Relaxed structures: In0.5Ga0.5P/In0.6875Al0.3125As0.4375P0.5625 on GaAs(001)

Each layer is strained to the substrate's lattice, and an alloy is one quasirandom cell.

Bulk In0.6875Al0.3125As0.4375P0.5625, strained in its (001) plane (5 Al, 7 As, 11 In and 9 P atoms), relaxed in r2SCAN+rVV10:
32
Lattice="7.9917 0 0 0 7.9917 0 0 0 12.0533" pbc="T T T"
In 3.957 4.027 0.696
In 0.026 7.904 0.747
In 3.963 7.957 0.69
In 0.033 4.076 0.752
P 2.006 4.009 2.263
As 5.983 4.114 2.336
P 2.013 7.974 2.282
As 5.972 7.866 2.36
In 1.978 2.012 3.764
In 2.027 5.974 3.811
In 6.022 2.006 3.855
Al 5.963 5.974 3.895
P 4.07 5.881 5.292
As 3.959 2.107 5.406
As 7.923 5.987 5.373
As 0.049 2.001 5.5
Al 3.986 4.081 6.818
In 3.945 7.913 6.779
Al 0.064 7.951 6.831
Al 0.015 4.036 6.861
P 5.981 4.026 8.119
P 2.012 4.128 8.198
As 6.082 7.984 8.215
P 1.917 7.867 8.293
In 2.018 2.021 9.662
In 5.956 2.071 9.716
Al 1.987 5.974 9.717
In 6.006 5.941 9.772
P 3.88 5.986 11.145
P 0.119 5.975 11.165
As 0 2.008 11.286
P 3.98 2.003 11.254

A superlattice of the two layers (6 Al, 12 As, 12 Ga, 30 In and 36 P atoms), relaxed in r2SCAN:
96
Lattice="7.9917 0 0 0 7.9917 0 0 0 35.0759" pbc="T T T"
Ga 7.964 4.047 0.706
Ga 4.027 4.067 0.675
Ga 4.037 7.917 0.708
In 7.964 7.951 0.762
P 2.008 4.034 1.938
P 5.985 4.091 2.047
P 2.129 7.967 2.07
P 5.873 7.886 2.183
In 2.057 2.046 3.498
In 5.951 2.034 3.537
Ga 5.951 5.946 3.521
In 2.038 5.956 3.562
P 7.873 5.987 4.874
P 0.018 1.991 4.969
P 4.115 5.881 5.003
P 3.993 2.11 5.113
In 7.959 4.022 6.444
In 7.95 7.953 6.448
Ga 4.038 4.032 6.46
In 4.033 7.959 6.457
P 2.107 4.102 7.803
P 5.891 3.995 7.915
P 1.995 7.878 7.924
P 5.993 0.006 8.038
In 2.035 2.033 9.263
Ga 5.954 2.039 9.28
Ga 2.038 5.949 9.256
Ga 5.963 5.957 9.264
P 0.004 5.875 10.503
P 7.884 2.117 10.611
P 4.001 5.983 10.623
P 4.104 1.999 10.73
In 7.96 7.958 11.936
Ga 4.027 4.024 11.988
Ga 7.954 4.034 11.969
Ga 4.036 7.954 11.979
P 1.991 3.989 13.222
P 2.094 0.01 13.286
P 5.994 4.105 13.342
P 5.906 7.881 13.405
In 2.016 2.015 14.798
In 5.979 2.01 14.78
In 2.018 5.979 14.764
Ga 5.969 5.98 14.791
P 4.089 5.971 16.209
P 7.895 6.006 16.151
P 4.009 2.008 16.326
P 7.982 1.978 16.29
In 7.969 4.038 17.719
In 4.016 4.025 17.803
In 7.973 7.939 17.778
In 4.008 7.952 17.777
P 1.967 4.023 19.232
P 1.996 7.958 19.281
As 6.026 4.09 19.423
As 5.988 7.884 19.452
In 1.967 2.019 20.737
In 2.003 5.964 20.814
In 6.027 2.003 20.943
Al 5.974 5.97 20.938
P 4.053 5.875 22.29
As 3.924 2.11 22.417
As 7.928 5.987 22.399
As 0.081 2.003 22.524
Al 3.975 4.083 23.819
In 3.933 7.909 23.774
Al 0.069 7.953 23.838
Al 0.019 4.036 23.869
P 5.978 4.029 25.105
P 2.008 4.131 25.195
As 6.079 7.986 25.2
P 1.911 7.866 25.291
In 2.003 2.023 26.641
In 5.96 2.075 26.695
Al 1.978 5.974 26.698
In 6.012 5.942 26.755
P 3.873 5.993 28.097
P 3.971 2 28.206
P 0.123 5.959 28.152
As 7.989 2.024 28.276
In 3.935 4.029 29.673
In 3.951 7.959 29.686
In 0.048 4.079 29.82
In 0.034 7.904 29.758
P 2.048 4.006 31.308
As 5.932 4.136 31.316
As 5.962 7.856 31.33
P 2.018 7.985 31.291
In 2.033 1.999 32.806
In 5.978 2.009 32.777
In 2.08 5.996 32.826
Al 5.912 5.985 32.876
As 7.907 5.919 34.249
As 7.983 2.083 34.38
P 4.085 6.005 34.371
As 4.026 1.982 34.462
